Relaxed point defects in KNaC2 (Pnma)

Each is one defect in a periodic cell, named by the atoms that it adds and removes. Nearby atoms may have rearranged, and its site needn't be the most stable one. Unless it was free, the lattice is the bulk crystal's, which may come from another functional.

Na in place of one C atom (C31K16Na17, charge +3, atomic moments summing to 1 μB), loosely relaxed in r2SCAN:
64
Lattice="0 -10.9444 0 7.3563 -5.4722 7.5971 -7.3563 -5.4722 7.5971" pbc="T T T"
K 0.028 -4.035 1.24
K -0.094 -10.043 1.261
Na -0.238 -7.314 2.364
Na -2.798 -7.055 2.95
C 1.575 -13.003 3.093
Na -1.035 -12.366 3.061
C 1.624 -11.746 3.136
C -0.758 -5.467 3.751
C -1.349 -8.949 4.022
C -1.312 -4.379 4.262
C -1.527 -10.135 4.409
Na 0.992 -9.94 4.701
Na 1.151 -3.902 4.662
C -1.753 -14.195 4.754
K -3.719 -12.134 5.146
K 3.791 -12.351 5.233
K 3.987 -6.891 5.361
K -3.61 -6.747 5.639
K 0.042 -6.933 6.167
K -0.039 -12.33 6.331
Na 4.761 -15.079 6.729
C 2.176 -8.982 6.726
C 2.158 -15.749 6.791
Na 4.787 -9.683 6.785
Na -2.489 -9.587 6.834
C 2.14 -14.497 6.926
C 2.171 -10.223 6.936
C -5.202 -15.594 7.013
C -5.125 -10.182 6.97
C -5.096 -8.924 6.978
Na -2.65 -14.877 7.056
C -5.249 -14.372 7.311
Na -4.395 -12.229 8.093
C 5.194 -6.326 8.116
C 5.33 -13.058 8.178
Na 2.65 -12.359 8.217
C 5.34 -11.797 8.178
C -1.98 -7.426 8.229
Na 2.613 -6.925 8.24
C -2.045 -6.169 8.219
C 5.306 -7.57 8.258
C -1.977 -11.631 8.4
Na -4.64 -6.828 8.446
C -2.011 -12.884 8.52
K 0.108 -15.091 9.096
K 0.151 -9.59 9.121
K 3.661 -15.312 9.717
K 3.747 -9.47 9.839
K -3.42 -9.429 9.901
K -3.479 -15.17 10.027
Na -0.92 -17.809 10.62
C 1.664 -18.467 10.705
C 1.624 -17.21 10.655
C 1.935 -12.981 10.731
Na -0.758 -12.348 10.71
C 2.01 -11.725 10.805
C -1.46 -8.996 12.021
C -1.446 -15.711 12.069
C -1.365 -14.455 12.092
C -1.361 -10.251 12.07
Na 1.199 -15.066 12.151
Na 1.212 -9.618 12.194
K 0.069 -17.845 13.645
K 0.126 -12.375 13.726

Na in place of one C atom (C31K16Na17, charge -1), relaxed in r2SCAN:
64
Lattice="0 -10.9444 0 7.3563 -5.4722 7.5971 -7.3563 -5.4722 7.5971" pbc="T T T"
K -0.259 -9.703 1.08
K 0.11 -4.156 1.426
Na 1.595 -8.427 2.744
Na -1.059 -12.305 3
C 1.582 -11.275 3.041
Na -0.93 -6.696 2.96
C 1.602 -6.152 3.042
C 1.562 -12.535 3.114
C -1.643 -10.219 4.428
C -1.596 -3.408 4.427
C -1.632 -8.958 4.452
C -1.713 -4.661 4.481
Na 1.014 -4.207 4.481
Na 0.783 -9.757 4.945
K -3.667 -6.847 5.228
K 3.552 -6.757 5.196
K -3.679 -12.31 5.271
K 3.658 -12.284 5.286
K -0.019 -6.752 6.032
K -0.026 -12.442 6.08
Na 4.548 -15.073 6.762
Na -2.619 -15.043 6.806
C -5.149 -10.103 6.771
Na 4.672 -9.559 6.831
C 2.025 -14.395 6.891
Na -2.594 -9.566 6.851
C -5.203 -8.854 6.913
C -5.218 -15.665 6.961
C 2.037 -15.649 6.999
C -5.184 -14.405 6.957
C 2.043 -10.245 7.025
C 2.064 -8.987 7.053
C -1.968 -12.958 8.24
C 5.109 -12.973 8.197
C -1.968 -11.702 8.18
C 5.106 -11.715 8.199
C 5.135 -6.245 8.216
C -2.04 -7.487 8.301
C 5.243 -7.497 8.254
Na 2.585 -6.843 8.337
C -2.001 -6.23 8.261
Na 2.55 -12.337 8.368
Na -4.612 -12.097 8.389
Na -4.665 -6.804 8.351
K 0.066 -15.071 9.082
K -0.008 -9.601 9.142
K -3.285 -15.16 9.861
K 3.671 -15.039 9.921
K 3.678 -9.592 9.9
K -3.687 -9.601 10
Na -0.964 -17.835 10.718
C 1.604 -17.174 10.715
C 1.55 -12.954 10.728
Na -1.105 -12.32 10.67
C 1.603 -18.431 10.759
C 1.557 -11.698 10.778
C -1.498 -15.728 12.126
Na 1.088 -15.074 12.139
C -1.485 -14.47 12.111
C -1.485 -10.192 12.138
C -1.533 -8.934 12.139
Na 1.094 -9.57 12.203
K -0.011 -12.362 13.715
K 0.046 -17.75 13.915

Na in place of one C atom (C31K16Na17, charge -3), loosely relaxed in r2SCAN:
64
Lattice="0 -10.9444 0 7.3563 -5.4722 7.5971 -7.3563 -5.4722 7.5971" pbc="T T T"
K 0.026 -3.836 1.087
K 0.047 -9.488 1.406
C 1.352 -5.672 2.518
C 1.423 -11.736 2.765
Na -0.912 -6.529 2.807
Na -1.047 -12.321 2.954
C 1.665 -12.819 3.382
Na 2.053 -7.591 3.424
C -1.605 -10.293 4.424
Na 0.981 -4.167 4.359
C -1.678 -3.403 4.386
C -1.806 -4.649 4.51
C -1.594 -9.04 4.555
Na 0.97 -9.973 4.724
K -3.668 -12.324 5.23
K -3.627 -6.867 5.153
K 3.665 -12.218 5.341
K 3.795 -6.651 5.524
K -0.046 -6.864 6.042
K -0.011 -12.513 6.057
C -5.066 -10.064 6.618
Na 4.49 -9.515 6.734
C -5.142 -8.814 6.745
Na -2.621 -15.071 6.826
C -5.185 -14.426 6.808
C -5.161 -15.683 6.879
Na 4.667 -14.943 6.913
Na -2.563 -9.594 6.868
C 2.05 -14.466 6.992
C 2.075 -15.722 7.065
C 1.871 -10.332 7.136
C 1.945 -9.072 7.084
C -2.005 -11.773 8.14
C 4.99 -11.663 8.08
C -1.936 -13.026 8.236
C 5.054 -7.395 8.21
C -1.985 -6.267 8.188
C 5.289 -6.155 8.221
C 5.052 -12.893 8.342
Na -4.652 -12.096 8.293
Na -4.66 -6.85 8.266
Na 2.47 -12.386 8.392
C -2.035 -7.508 8.398
Na 2.508 -6.922 8.36
K 0.021 -15.138 9.102
K -0.085 -9.701 9.175
K 3.637 -9.625 9.847
K -3.452 -15.372 9.908
K 3.718 -15.076 9.962
K -3.719 -9.513 10.045
C 1.576 -18.468 10.716
C 1.625 -17.213 10.711
C 1.52 -12.978 10.721
Na -1.233 -12.423 10.689
Na -0.96 -17.905 10.774
C 1.503 -11.723 10.803
C -1.396 -15.797 12.1
Na 1.082 -15.086 12.092
C -1.48 -10.203 12.107
C -1.446 -14.537 12.182
Na 1.084 -9.561 12.18
C -1.503 -8.956 12.282
K 0.053 -12.283 13.713
K 0.048 -17.69 14.036

Na in place of one C atom (C31K16Na17, charge +2, atomic moments summing to 0.5 μB), loosely relaxed in r2SCAN:
64
Lattice="0 -10.9444 0 7.3563 -5.4722 7.5971 -7.3563 -5.4722 7.5971" pbc="T T T"
K -0.445 -9.996 0.663
K 0.013 -4.061 1.382
Na 1.067 -8.707 2.525
Na -1.288 -6.701 2.938
Na -1.072 -12.277 3.034
C 1.552 -11.334 2.992
C 1.586 -6.268 3.083
C 1.551 -12.582 3.174
C -1.193 -8.912 4.133
C -1.526 -4.653 4.348
C -1.561 -10.078 4.443
Na 0.988 -3.881 4.538
C -1.597 -3.407 4.509
Na 0.916 -10.016 4.995
K -3.666 -12.262 5.231
K 3.726 -12.255 5.312
K 3.718 -6.862 5.318
K -3.675 -6.784 5.289
K -0.031 -6.788 6.066
K -0.088 -12.43 6.327
Na 4.435 -15.054 6.723
C 1.955 -15.643 6.779
Na -2.602 -14.989 6.844
Na 4.749 -9.597 6.849
C -5.197 -15.46 6.897
C 2.007 -14.394 6.924
C -5.184 -10.135 6.903
Na -2.584 -9.539 6.865
C 2.114 -8.941 6.909
C -5.176 -8.879 6.998
C 2.151 -10.187 7.086
C -5.264 -14.399 7.576
C 4.919 -6.348 8.133
C 5.246 -13.006 8.181
C 5.287 -11.746 8.189
C -2.056 -6.188 8.184
Na -4.552 -12.115 8.308
C 5.334 -7.527 8.275
C -2.035 -7.443 8.285
Na 2.472 -6.808 8.325
Na -4.665 -6.722 8.343
C -2.068 -12.882 8.366
Na 2.654 -12.326 8.405
C -2.077 -11.623 8.359
K 0.065 -15.062 9.11
K 0.053 -9.574 9.134
K -3.344 -15.145 9.9
K 3.675 -15.064 9.924
K 3.664 -9.519 9.896
K -3.563 -9.417 9.969
Na -0.967 -17.819 10.673
C 1.614 -17.192 10.712
Na -0.979 -12.303 10.688
C 1.593 -18.445 10.827
C 1.629 -12.982 10.777
C 1.62 -11.722 10.774
C -1.493 -15.704 12.096
Na 1.095 -15.107 12.148
C -1.543 -14.446 12.099
C -1.564 -8.973 12.122
C -1.521 -10.23 12.195
Na 1.072 -9.642 12.162
K 0.032 -12.469 13.647
K 0.047 -17.816 13.731

Na in place of one C atom (C31K16Na17, charge -2, atomic moments summing to 0.5 μB), loosely relaxed in r2SCAN:
64
Lattice="0 -10.9444 0 7.3563 -5.4722 7.5971 -7.3563 -5.4722 7.5971" pbc="T T T"
K 0.04 -3.912 1.242
K 0.032 -9.526 1.38
C 1.411 -5.743 2.597
C 1.452 -11.772 2.771
Na -0.906 -6.611 2.869
Na -1.065 -12.314 2.981
C 1.594 -12.854 3.408
Na 2.002 -7.656 3.538
C -1.621 -10.275 4.422
C -1.666 -3.428 4.383
C -1.616 -9.019 4.522
C -1.757 -4.678 4.504
Na 1.024 -4.216 4.453
Na 0.916 -10.048 4.726
K -3.681 -12.321 5.225
K -3.653 -6.875 5.159
K 3.668 -12.259 5.326
K 3.863 -6.668 5.498
K -0.017 -12.553 6.086
K -0.067 -6.875 6.104
C -5.111 -10.084 6.647
Na -2.647 -15.064 6.798
C -5.195 -14.428 6.811
Na -2.595 -9.612 6.842
Na 4.554 -9.536 6.768
C -5.205 -8.839 6.799
C -5.189 -15.686 6.858
Na 4.686 -14.948 6.898
C 2.088 -14.461 7
C 2.095 -15.717 7.05
C 1.925 -10.317 7.067
C 2.006 -9.059 7.097
C -2.001 -11.753 8.142
C 5.061 -11.645 8.134
C -1.974 -13.009 8.209
C 5.142 -7.413 8.217
C -2.028 -6.267 8.22
C 5.269 -6.161 8.222
C 5.086 -12.89 8.308
Na -4.652 -12.161 8.323
Na -4.675 -6.842 8.253
Na 2.515 -12.356 8.391
C -2.059 -7.517 8.356
Na 2.559 -6.903 8.358
K 0.012 -15.111 9.08
K -0.063 -9.662 9.136
K -3.494 -15.285 9.84
K 3.698 -15.058 9.944
K 3.647 -9.609 9.876
K -3.691 -9.524 10.006
Na -1.195 -12.361 10.643
C 1.571 -18.436 10.706
Na -0.983 -17.849 10.739
C 1.598 -17.18 10.695
C 1.508 -12.955 10.703
C 1.514 -11.7 10.78
C -1.472 -15.724 12.068
Na 1.064 -15.068 12.089
C -1.484 -10.163 12.095
C -1.481 -14.468 12.157
Na 1.073 -9.539 12.157
C -1.514 -8.913 12.234
K 0.05 -12.272 13.691
K 0.058 -17.692 13.988

C in place of one K atom (C33K15Na16, charge +1), loosely relaxed in r2SCAN:
64
Lattice="0 -10.9444 0 7.3563 -5.4722 7.5971 -7.3563 -5.4722 7.5971" pbc="T T T"
K -0.126 -4.067 1.492
Na -0.929 -7.056 2.83
Na -1.159 -12.161 2.851
C 1.713 -7.425 3.106
C 1.161 -8.549 3.209
C 1.562 -12.27 3.27
C 1.124 -11.087 3.31
C 0.52 -9.799 3.476
C -0.79 -9.734 4.036
C -1.428 -4.745 4.246
C -1.552 -3.49 4.262
C -1.917 -9.644 4.588
Na 2.78 -9.602 4.772
Na 0.861 -3.623 4.797
K -3.756 -12.204 5.225
K -3.75 -6.902 5.227
K 3.728 -6.467 5.475
K 3.811 -12.701 5.56
K 0.037 -7.041 6.021
K -0.011 -11.822 6.172
Na -2.585 -15.022 6.582
C -5.321 -14.424 6.804
C -5.394 -15.68 6.874
C 1.888 -15.618 6.9
Na -2.861 -9.554 6.919
Na 4.783 -9.572 6.934
C 1.906 -14.366 7.019
C -5.415 -10.21 7.033
C -5.429 -8.954 6.986
C 2.198 -10.151 7.106
C 2.138 -8.897 7.067
Na 6.261 -15.057 7.334
C -2.176 -6.221 8.045
C -2.176 -12.893 8.083
C 5.313 -12.903 8.226
C 5.26 -7.492 8.212
C 5.229 -6.237 8.204
Na -4.852 -12.398 8.295
C -2.213 -11.648 8.258
C 5.291 -11.647 8.25
C -2.256 -7.459 8.264
Na -4.93 -6.808 8.317
Na 2.591 -12.301 8.418
Na 2.56 -6.761 8.377
K -0.112 -15.017 9.017
K -0.032 -9.521 9.113
K -3.695 -15.068 9.458
K 3.658 -15.013 9.668
K 3.624 -9.555 9.885
K -3.657 -9.559 9.965
Na -1.161 -17.737 10.583
Na -1.157 -12.312 10.576
C 1.546 -18.346 10.704
C 1.437 -17.093 10.737
C 1.541 -11.687 10.717
C 1.449 -12.94 10.764
C -1.943 -15.688 11.997
C -1.88 -14.429 11.983
C -1.524 -10.195 12.027
C -1.494 -8.938 12.018
Na 0.936 -15.019 12.097
Na 1.067 -9.552 12.075
K -0.023 -17.712 13.615
K -0.057 -12.376 13.599

C in place of one K atom (C33K15Na16, charge +3), loosely relaxed in r2SCAN:
64
Lattice="0 -10.9444 0 7.3563 -5.4722 7.5971 -7.3563 -5.4722 7.5971" pbc="T T T"
K -0.081 -4.075 1.374
C 1.158 -10.896 1.596
C 0.99 -9.606 1.808
C 1.127 -8.357 1.972
C 1.278 -11.937 2.469
C 1.327 -7.199 2.603
Na -1.285 -12.193 2.908
Na -1.287 -6.943 2.891
C 1.578 -12.962 3.149
C 1.614 -6.086 3.124
C -1.494 -4.731 4.261
C -1.492 -3.471 4.258
C -1.57 -10.204 4.475
Na 0.874 -9.625 4.544
C -1.56 -8.948 4.459
Na 1.09 -4.065 4.609
K -3.612 -12.227 5.104
K -3.603 -6.935 5.1
K 3.719 -12.38 5.318
K 3.736 -6.759 5.313
K -0.003 -12.334 6.106
K 0.015 -6.827 6.081
Na -2.084 -15.058 6.665
C 2.075 -10.208 6.721
Na 4.666 -9.569 6.69
C 2.081 -8.947 6.701
C -5.243 -10.23 6.838
Na -2.596 -9.59 6.81
C -5.226 -8.974 6.826
C 2.101 -15.677 6.899
Na 4.873 -15.031 6.921
C 2.094 -14.419 6.91
C -2.227 -12.976 8.06
C -2.178 -6.2 8.059
C 5.184 -12.846 8.165
C 5.225 -11.588 8.155
C 5.197 -7.523 8.152
Na -4.529 -7.144 8.221
C 5.236 -6.266 8.182
Na 2.616 -12.295 8.296
Na -4.553 -12.022 8.285
C -2.076 -11.748 8.295
C -2.063 -7.436 8.272
Na 2.615 -6.854 8.288
K 0.063 -9.581 8.858
K 0.148 -15.043 9.095
K -3.362 -15.081 9.835
K 3.759 -15.042 9.812
K 3.685 -9.575 9.792
K -3.495 -9.552 10.037
Na -0.959 -17.802 10.599
Na -0.965 -12.287 10.63
C 1.618 -18.424 10.71
C 1.631 -17.166 10.678
C 1.63 -12.921 10.68
C 1.618 -11.663 10.724
Na 0.9 -9.567 11.797
C -1.538 -15.672 11.974
C -1.537 -14.412 11.991
Na 1.091 -15.045 12.069
C -1.527 -10.196 12.1
C -1.527 -8.937 12.102
K -0.106 -17.685 13.688
K -0.067 -12.369 13.723

C in place of one K atom (C33K15Na16, charge -1), loosely relaxed in r2SCAN:
64
Lattice="0 -10.9444 0 7.3563 -5.4722 7.5971 -7.3563 -5.4722 7.5971" pbc="T T T"
K -0.051 -4.104 1.524
Na -0.95 -12.097 2.913
Na -0.951 -7.043 2.915
C 1.571 -12.996 3.144
C 1.684 -7.396 3.243
C 1.57 -6.147 3.154
C 1.681 -11.749 3.251
Na 0.997 -9.569 4.432
C -1.63 -10.202 4.523
C -1.626 -8.946 4.525
C -1.639 -4.732 4.481
C -1.639 -3.472 4.486
Na 0.961 -4.092 4.604
K -3.668 -12.282 5.257
K -3.664 -6.871 5.255
K 3.656 -12.477 5.418
K 3.658 -6.669 5.418
K -0.054 -12.297 6.105
K -0.053 -6.842 6.105
Na 4.642 -9.576 6.806
Na -2.684 -15.043 6.894
C 2.037 -10.202 6.939
Na -2.668 -9.576 6.871
C 2.036 -8.944 6.934
C -5.196 -15.764 6.983
C 1.936 -15.674 7.003
C -6.436 -15.047 6.979
C 1.934 -14.417 6.997
C -5.198 -14.331 6.982
C -5.271 -10.205 6.969
C -5.27 -8.948 6.965
Na 5.672 -15.048 7.136
C -2.114 -12.937 8.332
C 5.133 -12.851 8.283
C -2.109 -11.681 8.281
C 5.208 -11.598 8.271
C 5.208 -7.553 8.274
C -2.109 -7.467 8.282
C 5.135 -6.3 8.28
C -2.116 -6.211 8.331
Na -4.71 -12.277 8.423
Na 2.55 -12.325 8.367
Na -4.713 -6.879 8.415
Na 2.552 -6.83 8.375
K -0.038 -9.574 9.024
K -0.051 -15.05 9.139
K 3.72 -15.047 9.816
K -3.711 -9.573 9.946
K 3.686 -9.576 9.924
K -3.721 -15.048 10.035
Na -1.087 -17.768 10.704
Na -1.09 -12.324 10.694
C 1.536 -18.42 10.769
C 1.559 -17.163 10.775
C 1.56 -12.934 10.774
C 1.535 -11.677 10.766
C -1.634 -10.204 12.017
Na 0.88 -9.584 12.018
C -1.636 -8.948 12.021
C -1.573 -15.676 12.108
C -1.574 -14.418 12.109
Na 1.051 -15.048 12.189
K -0.005 -17.795 13.831
K -0.007 -12.299 13.83

C in place of one K atom (C33K15Na16, charge -3), loosely relaxed in r2SCAN:
64
Lattice="0 -10.9444 0 7.3563 -5.4722 7.5971 -7.3563 -5.4722 7.5971" pbc="T T T"
K -0.13 -3.891 1.643
Na -0.236 -10.662 1.922
Na -0.851 -7.036 2.858
C 1.667 -12.965 3.203
C 1.651 -6.109 3.173
C 1.644 -11.712 3.309
C 1.754 -7.346 3.388
C -1.511 -4.924 4.332
C -1.53 -8.922 4.44
C -1.711 -10.158 4.604
Na 1.064 -9.515 4.551
Na 1.007 -4.121 4.606
C -1.643 -3.753 4.769
K -3.64 -12.428 5.264
K -3.69 -6.839 5.274
K 3.675 -12.456 5.434
K 3.718 -6.672 5.438
K -0.15 -12.336 5.899
K -0.067 -6.85 6.116
Na 4.631 -9.574 6.834
C -5.12 -15.834 6.939
Na -2.827 -15.097 6.941
Na -2.683 -9.619 6.875
C 1.948 -15.698 7.04
C 1.912 -14.442 6.971
C -5.312 -10.233 7.021
C 2.002 -10.227 6.965
C -5.294 -8.975 7.023
C 2.007 -8.969 6.995
Na 5.634 -14.985 7.115
C -5.351 -14.423 7.05
C -6.581 -15.006 7.474
C 5.133 -7.511 8.189
C -2.134 -12.967 8.338
C 4.999 -12.82 8.331
C -2.113 -11.711 8.263
C 5.171 -11.573 8.273
C -2.061 -7.562 8.291
C 5.133 -6.26 8.3
Na -4.803 -12.383 8.431
Na 2.466 -12.351 8.369
Na 2.548 -6.868 8.404
Na -4.675 -6.831 8.373
C -2.032 -6.308 8.429
K -0.098 -15.076 9.133
K -0.026 -9.634 9.154
K -3.898 -15.068 9.873
K 3.677 -15.073 9.889
K -3.704 -9.586 9.912
K 3.682 -9.633 10.031
Na -1.103 -12.378 10.681
C 1.509 -11.775 10.702
C 1.559 -18.468 10.788
Na -1.057 -17.809 10.766
C 1.538 -17.209 10.8
C 1.516 -13.034 10.789
C -1.588 -10.232 11.954
C -1.615 -15.707 12.128
C -1.652 -14.45 12.089
C -1.624 -8.982 12.082
Na 0.987 -15.117 12.243
Na 1.026 -9.628 12.342
K 0.076 -12.215 13.792
K 0.029 -17.894 14.021

C in place of one K atom (C33K15Na16, charge -5), loosely relaxed in r2SCAN:
64
Lattice="0 -10.9444 0 7.3563 -5.4722 7.5971 -7.3563 -5.4722 7.5971" pbc="T T T"
C 0.874 -9.608 1.549
K -0.045 -4.129 1.607
Na -0.416 -11.486 2.52
Na -0.404 -7.723 2.548
C 1.697 -13.115 3.213
C 1.674 -6.051 3.275
C 1.91 -11.992 3.738
C 1.957 -7.2 3.703
Na 1.05 -9.588 4.275
C -1.531 -3.459 4.548
C -1.643 -10.196 4.614
C -1.526 -4.715 4.555
C -1.593 -8.946 4.704
Na 1.007 -4.08 4.651
K -3.617 -12.248 5.049
K -3.601 -6.885 4.961
K 3.798 -12.664 5.646
K 3.794 -6.441 5.627
C -5.033 -14.423 5.992
K -0.08 -12.267 6.015
K -0.057 -6.843 6.023
C -5.015 -4.734 5.973
Na -2.717 -15.056 6.813
C -5.342 -10.194 6.841
Na 4.609 -9.557 6.765
C -5.329 -8.935 6.842
Na -2.796 -9.549 6.86
C 2.006 -10.19 6.997
C 2.031 -8.934 7
C 1.85 -15.659 7.103
C 1.858 -14.405 7.106
Na 6.253 -15.054 7.799
C -2.158 -11.708 8.196
C 5.163 -11.526 8.156
C 5.215 -7.602 8.17
C -2.142 -7.44 8.248
C -2.233 -12.96 8.274
C -2.225 -6.187 8.305
Na -5.097 -6.068 8.348
Na -5.103 -13.154 8.383
Na 2.467 -12.277 8.366
Na 2.47 -6.845 8.355
C 4.934 -6.416 8.479
C 4.937 -12.684 8.59
K -0.154 -9.578 8.895
K -0.188 -15.047 9.133
K -3.849 -9.601 9.739
K 3.742 -15.053 9.863
K 3.728 -9.553 10.061
K -3.845 -15.093 10.364
C 1.339 -18.348 10.514
C 1.327 -11.748 10.512
Na -1.232 -17.783 10.647
Na -1.259 -12.334 10.612
C 1.461 -17.114 10.71
C 1.437 -12.983 10.706
Na 0.856 -9.58 11.76
C -1.633 -10.201 11.872
C -1.623 -8.951 11.973
C -1.519 -15.675 12.116
C -1.53 -14.419 12.111
Na 1.029 -15.047 12.151
K 0.064 -12.229 13.739
K 0.054 -17.85 13.762

C in place of one K atom (C33K15Na16, charge -2, atomic moments summing to 0.5 μB), loosely relaxed in r2SCAN:
64
Lattice="0 -10.9444 0 7.3563 -5.4722 7.5971 -7.3563 -5.4722 7.5971" pbc="T T T"
K -0.043 -4.102 1.525
Na -0.949 -12.101 2.92
Na -0.944 -7.045 2.917
C 1.589 -13.012 3.158
C 1.59 -6.127 3.164
C 1.663 -11.768 3.32
C 1.666 -7.373 3.322
C -1.635 -10.203 4.524
Na 1.012 -9.573 4.452
C -1.631 -8.947 4.523
C -1.609 -4.731 4.451
C -1.61 -3.471 4.454
Na 0.979 -4.099 4.601
K -3.708 -12.313 5.273
K -3.71 -6.842 5.268
K 3.686 -12.481 5.413
K 3.69 -6.666 5.416
K -0.065 -12.3 6.109
K -0.063 -6.843 6.108
Na -2.785 -15.047 6.845
Na 4.639 -9.576 6.791
C -5.197 -15.849 6.915
C -5.207 -14.239 6.933
Na -2.675 -9.574 6.868
C 1.93 -15.675 7
C 1.929 -14.419 6.995
C -5.285 -10.203 6.969
C 2.03 -10.204 6.952
C -5.284 -8.946 6.966
C 2.028 -8.946 6.953
C -6.37 -15.047 7.079
Na 5.79 -15.046 7.199
C -2.085 -12.917 8.326
C 5.108 -12.842 8.306
C -2.103 -11.66 8.284
C 5.204 -11.591 8.263
C 5.203 -7.56 8.266
C -2.101 -7.489 8.286
C 5.111 -6.308 8.303
C -2.083 -6.232 8.328
Na -4.723 -12.298 8.397
Na 2.545 -12.325 8.362
Na -4.729 -6.847 8.397
Na 2.545 -6.831 8.367
K -0.088 -15.048 9.125
K -0.029 -9.574 9.096
K -3.884 -15.045 9.819
K 3.697 -15.048 9.827
K -3.695 -9.573 9.941
K 3.675 -9.579 9.933
C 1.551 -18.403 10.718
Na -1.077 -17.764 10.701
Na -1.084 -12.328 10.689
C 1.543 -11.699 10.706
C 1.537 -17.146 10.758
C 1.54 -12.956 10.754
C -1.59 -10.203 12.02
C -1.593 -8.947 12.022
C -1.631 -15.676 12.073
C -1.633 -14.418 12.072
Na 0.993 -15.049 12.193
Na 1.04 -9.582 12.166
K 0.04 -17.861 13.869
K 0.044 -12.228 13.868

C in place of one K atom (C33K15Na16, charge -4, atomic moments summing to 0.4 μB), relaxed in r2SCAN:
64
Lattice="0 -10.9444 0 7.3563 -5.4722 7.5971 -7.3563 -5.4722 7.5971" pbc="T T T"
C 0.806 -9.601 1.36
K -0.083 -4.121 1.609
Na -0.453 -11.45 2.463
Na -0.444 -7.743 2.486
C 1.67 -13.106 3.184
C 1.647 -6.064 3.219
C 1.903 -7.223 3.634
C 1.867 -11.959 3.659
Na 1.129 -9.584 4.347
C -1.62 -10.204 4.507
C -1.575 -4.724 4.546
C -1.575 -3.468 4.543
C -1.581 -8.953 4.581
Na 0.979 -4.101 4.619
K -3.636 -12.283 5.106
K -3.622 -6.868 5.072
K 3.756 -12.624 5.581
K 3.754 -6.5 5.566
K -0.079 -12.27 5.997
K -0.063 -6.853 6.002
C -5.067 -14.415 6.232
C -5.052 -4.729 6.221
Na -2.683 -15.037 6.846
Na -2.75 -9.554 6.831
Na 4.61 -9.551 6.751
C -5.329 -10.184 6.903
C -5.323 -8.924 6.91
C 2.004 -10.196 6.98
C 2.019 -8.94 6.979
C 1.84 -15.664 7.066
C 1.843 -14.409 7.066
Na 6.104 -15.04 7.599
C -2.139 -11.702 8.198
C 5.17 -11.555 8.156
C 5.188 -7.589 8.193
C -2.134 -7.456 8.234
C -2.231 -12.95 8.318
Na 2.462 -12.293 8.349
Na 2.463 -6.853 8.339
C -2.217 -6.205 8.322
Na -5.094 -12.972 8.447
C 4.962 -6.367 8.373
Na -5.077 -6.235 8.421
C 4.96 -12.754 8.464
K -0.11 -9.581 8.95
K -0.169 -15.047 9.139
K 3.685 -15.054 9.826
K -3.805 -9.598 9.774
K 3.74 -9.572 10.006
K -3.773 -15.081 10.215
C 1.419 -18.365 10.575
C 1.412 -11.722 10.577
Na -1.18 -17.789 10.665
C 1.494 -17.122 10.74
C 1.485 -12.965 10.737
Na -1.199 -12.308 10.655
Na 0.937 -9.574 11.872
C -1.596 -10.197 11.976
C -1.553 -15.672 12.097
C -1.556 -14.415 12.104
C -1.581 -8.945 12.057
Na 1.013 -15.033 12.184
K 0.047 -17.841 13.798
K 0.038 -12.221 13.795

C in place of one Na atom (C33K16Na15, charge +1), loosely relaxed in r2SCAN:
64
Lattice="0 -10.9444 0 7.3563 -5.4722 7.5971 -7.3563 -5.4722 7.5971" pbc="T T T"
K -0.081 -9.582 0.921
K -0.085 -4.174 1.455
Na -0.936 -12.254 2.897
C 1.614 -11.69 2.993
Na -1.184 -6.888 2.953
C 1.499 -6.821 3.193
C 1.207 -10.559 3.355
C 1.153 -8.015 3.411
C 0.615 -9.306 3.68
C -0.707 -9.397 4.189
C -1.528 -4.7 4.325
C -1.387 -3.447 4.306
C -1.851 -9.518 4.684
Na 0.908 -4.594 4.777
K 3.584 -12.172 5.248
K -3.659 -12.265 5.289
K -3.672 -6.922 5.307
K 3.663 -7.008 5.351
K 0.084 -12.018 6.067
K 0.08 -7.37 6.252
C -5.104 -15.655 6.829
Na -2.478 -15.064 6.751
Na 4.578 -15.06 6.784
C 2.048 -14.47 6.807
C 2.072 -15.723 6.938
C -5.12 -14.399 6.898
Na 4.76 -9.606 6.864
C -5.327 -10.199 7.037
Na -2.79 -9.595 7.016
C 2.171 -10.252 7.149
C -5.315 -8.942 7.083
C 2.244 -8.999 7.198
C 5.187 -12.985 8.249
C -2.029 -12.93 8.195
C 5.307 -11.733 8.23
C -2.047 -6.253 8.207
Na -4.734 -12.317 8.345
C -2.162 -11.688 8.34
C -2.13 -7.502 8.336
C 5.352 -7.47 8.251
Na -4.685 -6.769 8.323
C 5.233 -6.218 8.265
Na 2.619 -12.389 8.38
Na 2.668 -6.846 8.432
K 0.049 -15.081 9.054
K 0.026 -9.636 9.174
K -3.538 -15.016 9.848
K 3.665 -15.088 9.922
K 3.649 -9.592 9.921
K -3.648 -9.597 10.032
Na -1.021 -17.812 10.647
Na -1.013 -12.338 10.657
C 1.581 -18.422 10.808
C 1.616 -17.165 10.781
C 1.624 -12.991 10.755
C 1.592 -11.735 10.807
C -1.565 -15.696 12.042
C -1.564 -14.438 12.052
C -1.583 -10.231 12.11
C -1.599 -8.972 12.098
Na 1.059 -15.072 12.177
Na 1.073 -9.597 12.166
K -0.014 -17.777 13.663
K 0.012 -12.357 13.682
